Relaxed surfaces of FeCo5Ga2 (P4/mmm)

Miller indices refer to the conventional cell with roughly a = 4.0 Å, c = 5.7 Å. A slab's termination, or an adsorbate's site, needn't be the most stable one. Unless it was free, the lattice is the bulk crystal's, which may come from another functional.

A (100) slab (15 Co, 3 Fe and 6 Ga atoms, net moment 32.1 μB), relaxed in r2SCAN with the first 8 atoms held:
24
Lattice="4.0188 0 0 0 5.6976 0 0 0 24.1869" pbc="T T F"
Fe 0 0 11.089
Co 2.009 1.442 11.089
Ga 0 2.849 11.089
Co 2.009 4.256 11.089
Ga 2.009 0 13.098
Co 0 1.442 13.098
Co 2.009 2.849 13.098
Co 0 4.256 13.098
Ga 0 2.849 6.877
Fe 0 0 7.133
Co 2.009 1.445 7.158
Co 2.009 4.252 7.158
Co 0 1.457 9.041
Co 0 4.241 9.041
Ga 2.009 0 9.116
Co 2.009 2.849 9.08
Fe 0 0 15.149
Co 2.009 1.422 15.092
Ga 0 2.849 15.102
Co 2.009 4.276 15.092
Co 2.009 2.849 16.997
Co 0 1.464 17.076
Co 0 4.233 17.076
Ga 2.009 0 17.208

A (112) slab (30 Co, 6 Fe and 12 Ga atoms, net moment 65 μB), relaxed in r2SCAN:
48
Lattice="5.6834 0 0 0 8.0475 0 0 0 24.2241" pbc="T T F"
Ga 2.842 0.012 6.91
Ga 2.842 4.018 6.979
Co 1.403 1.989 7.127
Co 4.281 1.989 7.127
Co 0 0.004 7.184
Fe 0 4.027 7.176
Co 1.423 6.066 7.167
Co 4.26 6.066 7.167
Co 1.454 0.002 9.079
Co 4.229 0.002 9.079
Ga 0 2.005 9.117
Fe 2.842 2.027 9.075
Co 1.424 4.05 9.09
Co 4.26 4.05 9.09
Ga 0 6.069 9.127
Co 2.842 6.057 9.077
Fe 0 0.021 11.096
Ga 2.842 0.017 11.109
Co 1.423 2.048 11.124
Co 4.261 2.048 11.124
Co 0 4.045 11.103
Ga 2.842 4.049 11.102
Co 1.42 6.042 11.11
Co 4.264 6.042 11.11
Co 1.422 0.039 13.114
Co 4.262 0.039 13.114
Ga 0 2.032 13.122
Co 2.842 2.036 13.121
Co 1.419 4.033 13.1
Co 4.264 4.033 13.1
Ga 0 6.064 13.116
Fe 2.842 6.06 13.128
Co 0 0.023 15.147
Ga 2.842 0.011 15.097
Co 1.418 2.03 15.134
Co 4.265 2.03 15.134
Fe 0 4.054 15.149
Ga 2.842 4.076 15.107
Co 1.387 6.078 15.145
Co 4.296 6.078 15.145
Fe 2.842 2.054 17.048
Co 2.842 6.077 17.04
Co 1.419 0.015 17.057
Co 4.265 0.015 17.057
Co 1.439 4.092 17.097
Co 4.244 4.092 17.097
Ga 0 2.063 17.245
Ga 0 6.069 17.314

A (113) slab (35 Co, 7 Fe and 14 Ga atoms, net moment 76.5 μB), relaxed in r2SCAN with the first 20 atoms held:
56
Lattice="5.6834 0 0 2.8417 10.2537 0 0 0 24.7838" pbc="T T F"
Co 4.263 5.148 10.637
Co 7.104 5.148 10.637
Ga 2.842 7.111 11.018
Co 5.683 7.111 11.018
Co 4.263 9.075 11.398
Co 7.104 9.075 11.398
Fe 2.842 0.803 11.807
Ga 5.683 0.803 11.807
Co 1.421 2.786 12.216
Co 4.263 2.786 12.216
Co 2.842 4.749 12.597
Ga 5.683 4.749 12.597
Co 4.263 6.712 12.977
Co 7.104 6.712 12.977
Fe 2.842 8.694 13.386
Ga 5.683 8.694 13.386
Co 1.421 0.423 13.795
Co 4.263 0.423 13.795
Ga 2.842 2.386 14.176
Co 5.683 2.386 14.176
Ga 2.842 7.969 7.121
Fe 5.683 7.981 7.192
Co 4.312 9.865 7.556
Co 7.055 9.865 7.556
Ga 5.684 1.599 7.693
Co 2.842 1.589 7.97
Co 1.445 3.506 8.286
Co 4.239 3.506 8.286
Ga 5.684 5.483 8.537
Fe 2.842 5.507 8.682
Co 4.281 7.475 9.044
Co 7.086 7.475 9.045
Co 2.842 9.489 9.432
Ga 5.683 9.48 9.495
Co 1.392 1.181 9.818
Co 4.291 1.181 9.818
Ga 2.842 3.146 10.247
Fe 5.683 3.16 10.212
Co 1.419 4.347 14.573
Co 4.265 4.347 14.573
Fe 5.683 6.339 14.991
Ga 2.841 6.353 14.96
Co 4.295 8.302 15.345
Co 7.071 8.302 15.345
Ga 5.683 0.018 15.704
Co 2.841 0.057 15.817
Co 1.426 1.973 16.143
Co 4.256 1.973 16.144
Fe 2.841 4.013 16.463
Ga 5.682 3.96 16.636
Co 4.257 5.98 16.915
Co 7.108 5.98 16.915
Co 2.841 7.977 17.194
Ga 5.683 7.918 17.458
Co 4.248 9.906 17.596
Co 7.118 9.906 17.596

A (111) slab (40 Co, 8 Fe and 16 Ga atoms, net moment 88 μB), relaxed in r2SCAN:
64
Lattice="5.6834 0 0 0 12.7338 0 0 0 24.3118" pbc="T T F"
Ga 0 11.441 7.151
Fe 2.842 11.41 7.209
Co 1.435 9.546 7.758
Co 4.249 9.546 7.758
Co 1.493 3.373 7.872
Co 4.191 3.373 7.872
Ga 2.842 1.336 8.209
Ga 0 7.556 8.188
Co 0 1.433 8.402
Co 2.842 7.665 8.401
Co 1.485 5.666 8.884
Co 4.199 5.666 8.884
Co 1.451 12.164 8.962
Co 4.232 12.164 8.962
Fe 0 10.195 9.614
Ga 0 3.84 9.719
Fe 2.842 3.834 9.723
Ga 2.842 10.191 9.654
Co 1.393 8.258 10.214
Co 4.29 8.258 10.214
Co 1.436 1.897 10.269
Co 4.248 1.897 10.269
Co 0 6.343 10.786
Ga 2.842 6.353 10.812
Ga 0 0.003 10.87
Co 2.842 0.032 10.883
Co 1.424 10.858 11.529
Co 4.259 10.858 11.529
Co 1.412 4.503 11.606
Co 4.271 4.503 11.606
Ga 0 8.921 12.121
Fe 2.842 8.919 12.118
Fe 0 2.572 12.193
Ga 2.842 2.57 12.191
Co 1.43 6.988 12.706
Co 4.254 6.988 12.706
Co 1.417 0.633 12.782
Co 4.266 0.633 12.782
Co 0 11.459 13.428
Ga 2.842 11.488 13.442
Ga 0 5.138 13.5
Co 2.842 5.148 13.526
Co 1.406 9.594 14.043
Co 4.277 9.594 14.043
Co 1.449 3.233 14.097
Co 4.235 3.233 14.097
Fe 0 7.656 14.589
Ga 2.842 7.65 14.593
Ga 0 1.3 14.658
Fe 2.842 1.296 14.698
Co 1.39 12.061 15.35
Co 4.293 12.061 15.35
Co 1.357 5.825 15.428
Co 4.326 5.825 15.428
Co 0 3.826 15.911
Co 2.842 10.058 15.91
Ga 2.842 3.935 16.124
Ga 0 10.155 16.103
Co 1.349 8.118 16.44
Co 4.334 8.118 16.44
Co 1.407 1.945 16.553
Co 4.277 1.945 16.553
Fe 0 0.081 17.103
Ga 2.842 0.05 17.161
